Relaxed structures from a DFT study of these cases:
- the reaction Ti(CH3)3* + F* + CH4(g) → Ti(CH3)4* + HF(g) at a top Ti atom (originally bonded to 4 O and 2 F) on fluorinated anatase TiO2(101), with 10.3 F per nm²
- the reaction Ti(CH3)4* → Ti vacancy + Ti(CH3)4(g) at a top Ti atom (originally bonded to 4 O and 2 F) on fluorinated anatase TiO2(101), with 10.3 F per nm²
- the reaction Ti* + 4 F* → Ti vacancy + TiF4(g) at a top Ti atom (originally bonded to 4 O and 2 F) on fluorinated anatase TiO2(101), with 10.3 F per nm²
- the reaction Ti* + 4 F* + 4 CH4(g) → Ti vacancy + Ti(CH3)4(g) + 4 HF(g) at a top Ti atom (originally bonded to 4 O and 2 F) on fluorinated anatase TiO2(101), with 10.3 F per nm²
- the reaction Ti(CH3)3* + F* + Al(CH3)3(g) → Ti(CH3)4* + AlF(CH3)2(g) at a top Ti atom (originally bonded to 4 O and 2 F) on fluorinated anatase TiO2(101), with 10.3 F per nm²
- the reaction Ti* + 4 F* + 4 Al(CH3)3(g) → Ti vacancy + Ti(CH3)4(g) + 4 AlF(CH3)2(g) at a top Ti atom (originally bonded to 4 O and 2 F) on fluorinated anatase TiO2(101), with 10.3 F per nm²
- a top Ti atom (originally bonded to 4 O and 2 F) carrying 3 CH3 (the surface has 3 F fewer) on fluorinated anatase TiO2(101), with 10.3 F per nm²
- a top Ti atom (originally bonded to 4 O and 2 F) carrying 4 CH3 (the surface has 4 F fewer) on fluorinated anatase TiO2(101), with 10.3 F per nm²

They can include metastable forms and reference structures, such as a clean host or a free molecule. Learned potentials proposed many of the starting structures, and made any amorphous part.

A slab (4 C, 20 F, 12 H, 84 O and 48 Ti atoms), relaxed in r2SCAN+rVV10 with the first 42 atoms held:
168
Lattice="11.3252 0 0 0 10.2475 0 0 0 35" pbc="T T F"
F 3.767 3.546 6.002
F 7.538 3.544 6.002
F 11.314 3.545 6
F 1.879 8.669 6.002
F 5.65 8.667 6.001
F 9.429 8.669 6.001
F 3.764 1.224 7.089
F 7.542 1.224 7.09
F 11.317 1.224 7.089
F 1.877 6.347 7.089
F 5.652 6.347 7.089
F 9.429 6.348 7.089
Ti 3.766 3.128 7.697
Ti 7.542 3.128 7.697
Ti 11.317 3.127 7.695
Ti 1.878 8.25 7.697
Ti 5.652 8.25 7.696
Ti 9.428 8.251 7.696
O 1.878 3.411 7.979
O 5.653 3.412 7.981
O 9.428 3.411 7.98
O 3.765 8.535 7.982
O 7.541 8.535 7.98
O 11.316 8.536 7.98
O 3.765 4.921 8.495
O 7.541 4.921 8.493
O 11.316 4.92 8.493
O 1.878 10.044 8.495
O 5.653 10.044 8.493
O 9.428 10.045 8.494
Ti 3.766 0.142 8.724
Ti 7.541 0.141 8.724
Ti 11.317 0.142 8.724
Ti 1.879 5.265 8.725
Ti 5.654 5.265 8.725
Ti 9.43 5.266 8.725
O 3.767 1.957 9.402
O 7.542 1.957 9.403
O 11.316 1.958 9.403
O 1.879 7.081 9.402
O 5.655 7.081 9.403
O 9.43 7.081 9.403
O 1.878 4.925 10.568
O 5.654 4.924 10.569
O 9.428 4.925 10.564
O 3.766 10.05 10.569
O 7.542 10.049 10.563
O 11.315 10.046 10.567
Ti 3.77 1.678 11.265
Ti 7.536 1.684 11.263
Ti 11.318 1.673 11.266
Ti 1.88 6.794 11.266
Ti 5.653 6.79 11.268
Ti 9.43 6.817 11.276
O 1.879 2.024 11.463
O 5.651 2.029 11.461
O 9.43 2.028 11.463
O 3.766 7.145 11.466
O 11.32 7.148 11.464
O 7.54 7.15 11.466
O 3.766 3.504 12.028
O 7.541 3.507 12.032
O 11.316 3.503 12.027
O 1.88 8.625 12.029
O 5.651 8.626 12.027
O 9.431 8.629 12.032
Ti 1.88 3.85 12.225
Ti 5.65 3.86 12.239
Ti 9.43 3.872 12.178
Ti 0 8.98 12.222
Ti 3.768 8.978 12.219
Ti 7.533 8.982 12.216
O 0.007 0.578 12.906
O 3.767 0.586 12.913
O 7.522 0.599 12.89
O 1.88 5.706 12.914
O 5.652 5.705 12.914
O 9.435 5.716 12.905
O 1.887 3.54 14.093
O 5.64 3.549 14.108
O 9.432 3.565 14.07
O 3.763 8.672 14.094
O 7.535 8.701 14.085
O 11.324 8.667 14.103
Ti 3.769 0.283 14.78
Ti 7.528 0.304 14.759
Ti 11.315 0.269 14.782
Ti 1.881 5.385 14.782
Ti 5.663 5.383 14.8
Ti 9.424 5.433 14.796
O 9.429 0.655 14.909
O 1.877 0.617 14.983
O 5.647 0.638 14.991
O 3.767 5.735 14.992
O 7.545 5.771 14.958
O 11.32 5.761 14.976
O 7.54 2.13 15.528
O 11.317 2.114 15.498
O 5.649 7.243 15.506
O 3.759 2.108 15.557
Ti 9.425 2.491 15.613
O 1.886 7.224 15.552
O 9.434 7.237 15.552
Ti 3.775 7.568 15.726
Ti 7.531 7.597 15.741
Ti 1.869 2.437 15.756
Ti 5.643 2.463 15.801
Ti 0.005 7.574 15.752
O 1.845 4.308 16.43
O 9.42 4.32 16.423
O 3.751 9.442 16.434
O 7.587 9.526 16.416
O 5.704 4.342 16.462
O 11.296 9.458 16.455
O 9.487 2.052 17.509
O 1.831 2.126 17.621
O 5.643 2.141 17.63
O 0.019 7.276 17.623
O 3.819 7.271 17.609
O 7.476 7.369 17.559
Ti 7.552 9.056 18.201
Ti 1.865 3.98 18.265
Ti 5.796 4.037 18.332
Ti 9.366 4.151 18.308
Ti 3.776 9.137 18.264
Ti 11.315 9.081 18.289
O 3.75 4.351 18.431
O 7.558 3.957 18.517
O 1.872 9.449 18.517
O 9.419 9.441 18.503
O 5.674 9.507 18.454
O 0.011 4.265 18.557
O 3.76 0.691 19.044
Ti 9.429 1.111 18.976
O 9.474 5.8 18.989
O 1.867 5.81 19.087
O 7.582 0.734 19.167
O 11.287 0.657 19.177
Ti 3.741 6.07 19.203
Ti 1.883 0.983 19.336
Ti 5.685 1.014 19.3
O 5.63 5.725 19.311
Ti 11.273 6.075 19.337
H 7.951 7.256 19.725
F 9.496 2.773 19.925
F 1.956 2.884 19.928
F 5.519 2.89 19.949
F 3.838 8.028 19.894
F 11.288 8.003 19.938
H 6.522 8.411 20.132
C 7.375 7.813 20.465
F 5.626 0.536 21.006
F 1.921 0.571 21.045
H 3.142 4.678 21.03
F 11.276 5.676 21.057
Ti 6.095 6.261 21.149
H 7.974 8.331 21.209
C 3.731 5.553 21.342
H 7 3.836 21.687
H 8.305 5.057 21.703
H 3.079 6.237 21.883
C 7.275 4.842 22.016
H 4.424 5.105 22.07
H 4.828 8.35 22.29
C 5.442 7.53 22.67
H 7.208 4.913 23.106
H 6.346 7.946 23.127
H 4.881 6.981 23.43

A slab (4 C, 20 F, 12 H, 84 O and 48 Ti atoms), relaxed in r2SCAN+rVV10 with the first 42 atoms held:
168
Lattice="11.3252 0 0 0 10.2475 0 0 0 35" pbc="T T F"
F 3.767 3.546 6.002
F 7.538 3.544 6.002
F 11.314 3.545 6
F 1.879 8.669 6.002
F 5.65 8.667 6.001
F 9.429 8.669 6.001
F 3.764 1.224 7.089
F 7.542 1.224 7.09
F 11.317 1.224 7.089
F 1.877 6.347 7.089
F 5.652 6.347 7.089
F 9.429 6.348 7.089
Ti 3.766 3.128 7.697
Ti 7.542 3.128 7.697
Ti 11.317 3.127 7.695
Ti 1.878 8.25 7.697
Ti 5.652 8.25 7.696
Ti 9.428 8.251 7.696
O 1.878 3.411 7.979
O 5.653 3.412 7.981
O 9.428 3.411 7.98
O 3.765 8.535 7.982
O 7.541 8.535 7.98
O 11.316 8.536 7.98
O 3.765 4.921 8.495
O 7.541 4.921 8.493
O 11.316 4.92 8.493
O 1.878 10.044 8.495
O 5.653 10.044 8.493
O 9.428 10.045 8.494
Ti 3.766 0.142 8.724
Ti 7.541 0.141 8.724
Ti 11.317 0.142 8.724
Ti 1.879 5.265 8.725
Ti 5.654 5.265 8.725
Ti 9.43 5.266 8.725
O 3.767 1.957 9.402
O 7.542 1.957 9.403
O 11.316 1.958 9.403
O 1.879 7.081 9.402
O 5.655 7.081 9.403
O 9.43 7.081 9.403
O 1.878 4.925 10.569
O 5.653 4.924 10.564
O 9.428 4.926 10.568
O 3.765 10.047 10.568
O 7.542 10.048 10.563
O 11.315 10.048 10.569
Ti 3.764 1.679 11.266
Ti 7.549 1.685 11.262
Ti 11.311 1.674 11.264
Ti 1.874 6.794 11.266
Ti 5.655 6.818 11.275
Ti 9.432 6.785 11.268
O 1.878 2.024 11.463
O 5.652 2.032 11.457
O 9.431 2.025 11.466
O 3.763 7.148 11.463
O 7.544 7.15 11.466
O 11.317 7.145 11.467
O 3.766 3.504 12.027
O 7.54 3.507 12.033
O 11.317 3.503 12.029
O 1.877 8.624 12.03
O 5.652 8.628 12.027
O 9.432 8.627 12.033
Ti 1.874 3.85 12.225
Ti 5.653 3.871 12.174
Ti 3.758 8.978 12.211
Ti 7.552 8.981 12.215
Ti 11.314 8.978 12.229
Ti 9.434 3.858 12.252
O -0.001 0.583 12.911
O 3.759 0.581 12.908
O 7.541 0.6 12.888
O 1.877 5.705 12.916
O 5.652 5.715 12.903
O 9.436 5.708 12.917
O 1.873 3.539 14.095
O 5.644 3.563 14.074
O 9.438 3.551 14.105
O 3.761 8.667 14.095
O 7.541 8.702 14.084
O 11.321 8.672 14.105
Ti 3.759 0.28 14.777
Ti 7.562 0.31 14.755
Ti 11.304 0.278 14.781
Ti 1.87 5.383 14.783
Ti 5.668 5.44 14.791
Ti 9.428 5.37 14.803
O 5.652 0.649 14.949
O 9.435 0.648 14.949
O 1.876 0.619 14.979
O 3.762 5.749 14.983
O 11.315 5.749 14.987
O 7.549 5.77 14.958
O 3.764 2.114 15.508
O 7.536 2.129 15.536
O 5.649 7.247 15.508
O 11.324 2.103 15.564
Ti 5.659 2.495 15.609
O 1.879 7.223 15.557
O 9.435 7.234 15.553
Ti 3.753 7.572 15.714
Ti 7.558 7.597 15.736
Ti 1.875 2.436 15.758
Ti 9.438 2.447 15.846
Ti 11.308 7.57 15.76
O 1.861 4.306 16.432
O 5.692 4.35 16.432
O 3.737 9.45 16.438
O 7.589 9.529 16.412
O 9.415 4.315 16.462
O 11.294 9.453 16.454
O 5.585 2.128 17.533
O 1.918 2.125 17.629
O 9.434 2.07 17.624
O 3.809 7.269 17.615
O 11.324 7.282 17.623
O 7.495 7.373 17.557
Ti 7.557 9.061 18.192
Ti 1.85 3.976 18.266
Ti 5.776 4.099 18.296
Ti 3.765 9.103 18.266
Ti 11.303 9.116 18.283
Ti 9.352 4.098 18.355
O 5.656 9.505 18.377
O 7.515 3.953 18.498
O 0.018 4.288 18.525
O 3.753 4.339 18.459
O 1.888 9.454 18.522
O 9.402 9.459 18.549
Ti 5.649 1.106 18.966
O 9.46 5.772 19.047
O 11.321 0.693 19.078
O 1.871 5.816 19.09
O 3.805 0.642 19.191
O 7.483 0.728 19.193
Ti 3.709 6.064 19.217
Ti 1.861 0.983 19.347
Ti 9.392 1.015 19.333
O 5.635 5.731 19.287
Ti 11.239 6.092 19.328
H 7.95 7.269 19.746
F 5.543 2.777 19.937
F 1.93 2.884 19.936
F 9.495 2.901 19.938
F 3.873 8.009 19.912
F 11.295 8.026 19.922
H 6.46 8.359 20.042
C 7.331 7.834 20.445
F 9.442 0.594 21.049
H 3.153 4.656 21.036
F 11.315 5.7 21.05
F 1.854 0.575 21.057
Ti 6.097 6.252 21.135
H 7.885 8.422 21.172
C 3.751 5.524 21.35
H 7.084 3.841 21.589
H 8.332 5.109 21.73
H 3.104 6.203 21.905
C 7.298 4.84 21.98
H 4.448 5.067 22.068
H 4.801 8.298 22.334
C 5.451 7.495 22.687
H 7.177 4.852 23.068
H 6.353 7.926 23.133
H 4.918 6.924 23.452

A molecule (4 C, 12 H and 1 Ti atoms), relaxed in r2SCAN+rVV10:
17
pbc="F F F"
Ti 0 -0.001 0
C -0.7 -0.981 1.682
H -0.267 -0.539 2.585
H -1.79 -0.903 1.742
H -0.426 -2.04 1.645
C -1.073 -0.62 -1.656
H -2.105 -0.258 -1.597
H -0.617 -0.229 -2.571
H -1.089 -1.713 -1.712
C 2.003 -0.44 -0.271
H 2.553 -0.294 0.664
H 2.126 -1.48 -0.591
H 2.433 0.215 -1.036
C -0.23 2.04 0.246
H -1.254 2.271 0.558
H 0.461 2.412 1.009
H -0.025 2.56 -0.695
